Relaxed surfaces of V3F14 (P21/c)

Miller indices refer to the conventional cell with roughly a = 8.6 Å, b = 5.3 Å, c = 9.2 Å, beta = 90.5°. A slab's termination, or an adsorbate's site, needn't be the most stable one. Unless it was free, the lattice is the bulk crystal's, which may come from another functional.

A (100) slab (56 F and 12 V atoms, net moment 4 μB), relaxed in r2SCAN+rVV10:
68
Lattice="5.4034 0 0 0 9.5823 0 0 0 30.2694" pbc="T T F"
F 5.322 1.618 7.328
F 4.092 3.836 7.295
F 2.783 6.409 7.328
F 4.013 8.627 7.295
F 2.783 1.673 7.686
F 5.322 6.464 7.686
V 4.194 2.453 8.289
V 3.911 7.245 8.289
F 5.337 3.109 9.407
F 2.768 7.9 9.407
F 2.873 3.3 9.511
F 5.232 8.091 9.511
F 4.18 0.957 9.57
F 3.925 5.748 9.57
F 1.312 0.614 9.741
F 1.39 5.405 9.741
V 2.695 4.79 10.69
V 0.007 9.581 10.69
F 4.009 4.203 11.645
F 4.096 8.995 11.645
F 1.466 3.834 11.796
F 1.236 8.625 11.796
F 0.185 1.488 11.885
F 2.516 6.279 11.885
F 2.648 1.694 11.979
F 0.054 6.485 11.979
V 1.496 2.34 13.094
V 1.206 7.132 13.094
F 0.083 3.123 13.695
F 2.619 7.914 13.695
F 2.619 3.217 14.026
F 0.083 8.008 14.026
F 1.428 0.971 14.105
F 1.274 5.762 14.105
F 5.321 2.052 16.243
F 4.13 4.298 16.165
F 2.784 6.843 16.243
F 3.975 9.089 16.165
F 2.785 2.146 16.575
F 5.32 6.937 16.575
V 4.198 2.928 17.175
V 3.907 7.72 17.175
F 5.35 3.575 18.29
F 2.755 8.366 18.29
F 2.887 3.781 18.384
F 5.218 8.572 18.384
F 4.167 1.435 18.473
F 3.938 6.226 18.473
F 1.307 1.066 18.624
F 1.395 5.857 18.624
V 5.397 0.479 19.58
V 2.708 5.271 19.58
F 4.014 4.655 20.529
F 4.092 9.446 20.529
F 1.479 4.312 20.7
F 1.223 9.103 20.7
F 0.172 1.969 20.759
F 2.53 6.76 20.759
F 2.636 2.16 20.863
F 0.066 6.951 20.863
V 1.493 2.816 21.981
V 1.209 7.607 21.981
F 0.082 3.596 22.583
F 2.62 8.387 22.583
F 2.62 3.651 22.941
F 0.082 8.442 22.941
F 1.39 1.433 22.975
F 1.312 6.224 22.975

A (21-1) slab (112 F and 24 V atoms, net moment 8 μB), relaxed in r2SCAN+rVV10:
136
Lattice="11.0008 0 0 -5.2766 12.7727 0 0 0 30.7224" pbc="T T F"
F 8.391 0.851 7.271
F 7.113 2.864 8.298
F 9.651 2.731 8.445
F 4.138 2.948 8.609
V 8.301 1.734 8.747
F 1.183 0.148 9.099
F 6.912 0.421 9.143
F -0.846 12.735 9.092
F 9.601 0.276 9.319
F 2.892 10.554 9.678
F 0.877 8.437 9.872
F 2.827 4.576 10.056
F 0.504 10.86 10.18
V 3.957 3.32 10.263
F -2.5 10.806 10.338
F 5.534 11.056 10.305
V 5.512 0.011 10.434
F 8.264 2.012 10.45
F 5.369 4.296 10.382
V -5.184 12.762 10.412
F -0.079 4.437 10.52
F 2.825 2.048 10.578
V 1.888 9.575 10.638
F 5.275 1.862 10.681
F 0.042 1.642 10.9
F 3.135 8.453 10.993
F 1.502 12.675 11.611
F -3.812 12.427 11.651
F -1.11 12.367 11.679
F -1.328 6.304 11.768
F 1.203 6.269 11.776
F 6.778 6.397 11.922
F 4.555 12.554 12
V -0.079 5.181 12.075
V -2.508 10.955 12.06
F 3.881 3.589 12.197
F -3.816 9.902 12.347
F 1.555 9.933 12.262
F 6.992 3.471 12.43
F -1.449 3.812 12.448
F -1.256 9.83 12.351
F 1.228 3.757 12.471
F 2.559 1.713 13.335
F 8.413 1.522 13.412
F 5.448 7.918 13.451
F -0.138 1.352 13.616
F 5.414 1.42 13.575
V 6.611 6.677 13.59
F -2.493 11.729 13.595
V 2.66 3.4 13.694
V 8.165 3.375 13.697
F -0.065 5.363 13.793
F -3.021 7.703 13.788
F 3.041 11.85 13.776
V 9.73 0.072 13.883
F 5.484 5.408 13.91
F 2.565 7.827 13.864
F 2.816 5.097 13.973
F 7.918 5.274 13.976
F 5.597 11.615 14.162
F 4.107 3.044 14.891
F 6.781 2.947 14.951
F 9.32 3.38 14.978
F 1.455 3.227 15.141
F 1.359 9.708 15.109
F 3.897 9.594 15.16
F -1.509 9.668 15.197
V 5.389 1.589 15.297
V 2.573 8.558 15.425
F 9.471 0.478 15.526
F 6.603 0.439 15.613
F 4.065 0.553 15.562
F 6.507 6.92 15.581
F -1.358 6.767 15.744
F 3.855 7.103 15.831
F 1.181 7.2 15.771
F -2.911 11.305 16.561
F 0.044 4.873 16.747
F 5.146 5.05 16.75
F 2.478 4.739 16.812
V -1.768 10.075 16.839
F 5.397 2.319 16.859
F -0.018 2.443 16.935
F 8.027 4.784 16.929
F -0.356 11.069 16.946
V 5.302 6.747 17.028
V -0.203 6.772 17.026
V 1.351 3.47 17.133
F 2.548 8.727 17.147
F -2.901 8.794 17.107
F 5.178 11.191 17.127
F 2.514 2.228 17.272
F -0.45 8.625 17.311
F 5.403 8.433 17.388
F -1.59 6.335 18.275
F 6.734 6.39 18.252
F 0.97 6.676 18.293
F 0.778 0.245 18.376
F 9.218 0.317 18.371
F 6.407 0.214 18.461
F 4.081 6.558 18.525
V 8.041 4.966 18.647
F -1.869 10.365 18.722
V 5.193 11.964 18.663
F 1.184 3.75 18.801
F 6.759 3.878 18.946
F 9.29 3.843 18.954
F 3.795 10.553 19.044
F 1.183 10.245 19.111
F 6.497 10.492 19.072
F 4.827 1.694 19.729
F -3.08 8.505 19.823
F 2.687 8.285 20.041
V 6.074 0.572 20.084
F 5.137 8.098 20.144
F 8.041 5.71 20.202
F 2.594 5.85 20.34
F -0.302 8.135 20.273
V 2.45 10.136 20.288
V -3.131 10.157 20.311
F -2.848 11.863 20.417
F 5.186 12.114 20.385
V 4.005 6.827 20.46
F 2.182 12.059 20.543
F 5.135 5.571 20.666
F 7.085 1.709 20.85
F -0.206 12.365 21.044
F -1.639 9.871 21.404
F 1.05 9.726 21.58
F 6.779 9.999 21.623
F 3.532 10.185 21.631
V -0.339 8.413 21.975
F 3.824 7.199 22.114
F -1.689 7.416 22.277
F 0.849 7.282 22.425
F -0.429 9.296 23.452

A (100) slab (84 F and 18 V atoms, net moment 6 μB), relaxed in r2SCAN+rVV10 with the first 34 atoms held:
102
Lattice="5.4034 0 0 0 9.5823 0 0 0 39.1516" pbc="T T F"
F 5.329 2.055 16.248
F 4.132 4.298 16.162
F 2.776 6.846 16.248
F 3.973 9.089 16.162
F 2.79 2.146 16.572
F 5.315 6.937 16.572
V 4.201 2.93 17.175
V 3.904 7.721 17.175
F 5.345 3.585 18.293
F 2.76 8.376 18.293
F 2.882 3.787 18.377
F 5.223 8.578 18.377
F 4.17 1.441 18.475
F 3.936 6.233 18.475
F 1.306 1.086 18.624
F 1.395 5.878 18.624
V 0 0.478 19.576
V 2.702 5.269 19.576
F 4.008 4.66 20.527
F 4.097 9.451 20.527
F 1.468 4.305 20.677
F 1.234 9.096 20.677
F 0.18 1.96 20.774
F 2.521 6.751 20.774
F 2.644 2.162 20.859
F 0.058 6.953 20.859
V 1.5 2.817 21.976
V 1.202 7.608 21.976
F 0.088 3.601 22.579
F 2.614 8.392 22.579
F 2.627 3.692 22.904
F 0.074 8.483 22.904
F 1.43 1.449 22.989
F 1.271 6.24 22.989
F 5.322 1.618 7.328
F 4.092 3.836 7.295
F 2.783 6.409 7.328
F 4.013 8.627 7.295
F 2.783 1.673 7.686
F 5.322 6.464 7.686
V 4.194 2.453 8.289
V 3.911 7.245 8.289
F 5.337 3.109 9.407
F 2.768 7.9 9.407
F 2.873 3.3 9.511
F 5.232 8.091 9.511
F 4.18 0.957 9.57
F 3.925 5.748 9.57
F 1.312 0.614 9.741
F 1.39 5.405 9.741
V 2.695 4.79 10.69
V 0.007 9.581 10.69
F 4.009 4.203 11.645
F 4.096 8.995 11.645
F 1.466 3.834 11.796
F 1.236 8.625 11.796
F 0.185 1.488 11.885
F 2.516 6.279 11.885
F 2.648 1.694 11.979
F 0.054 6.485 11.979
V 1.496 2.34 13.094
V 1.206 7.132 13.094
F 0.083 3.123 13.695
F 2.619 7.914 13.695
F 2.619 3.217 14.026
F 0.083 8.008 14.026
F 1.428 0.971 14.105
F 1.274 5.762 14.105
F 4.13 4.776 25.047
F 3.975 9.567 25.047
F 5.321 2.53 25.126
F 2.784 7.321 25.126
F 2.785 2.623 25.457
F 5.32 7.415 25.457
V 4.198 3.406 26.058
V 3.907 8.197 26.058
F 5.35 4.052 27.172
F 2.755 8.844 27.172
F 2.887 4.259 27.266
F 5.218 9.05 27.266
F 4.167 1.913 27.356
F 3.938 6.704 27.356
F 1.307 1.543 27.507
F 1.395 6.335 27.507
V 5.397 0.957 28.462
V 2.708 5.748 28.462
F 4.092 0.341 29.411
F 4.014 5.132 29.411
F 0.172 2.447 29.641
F 1.479 4.79 29.582
F 2.53 7.238 29.641
F 1.223 9.581 29.582
F 2.636 2.638 29.745
F 0.066 7.429 29.745
V 1.493 3.293 30.863
V 1.209 8.084 30.863
F 0.082 4.074 31.465
F 2.62 8.865 31.465
F 2.62 4.129 31.823
F 0.082 8.92 31.823
F 1.39 1.911 31.857
F 1.312 6.702 31.857
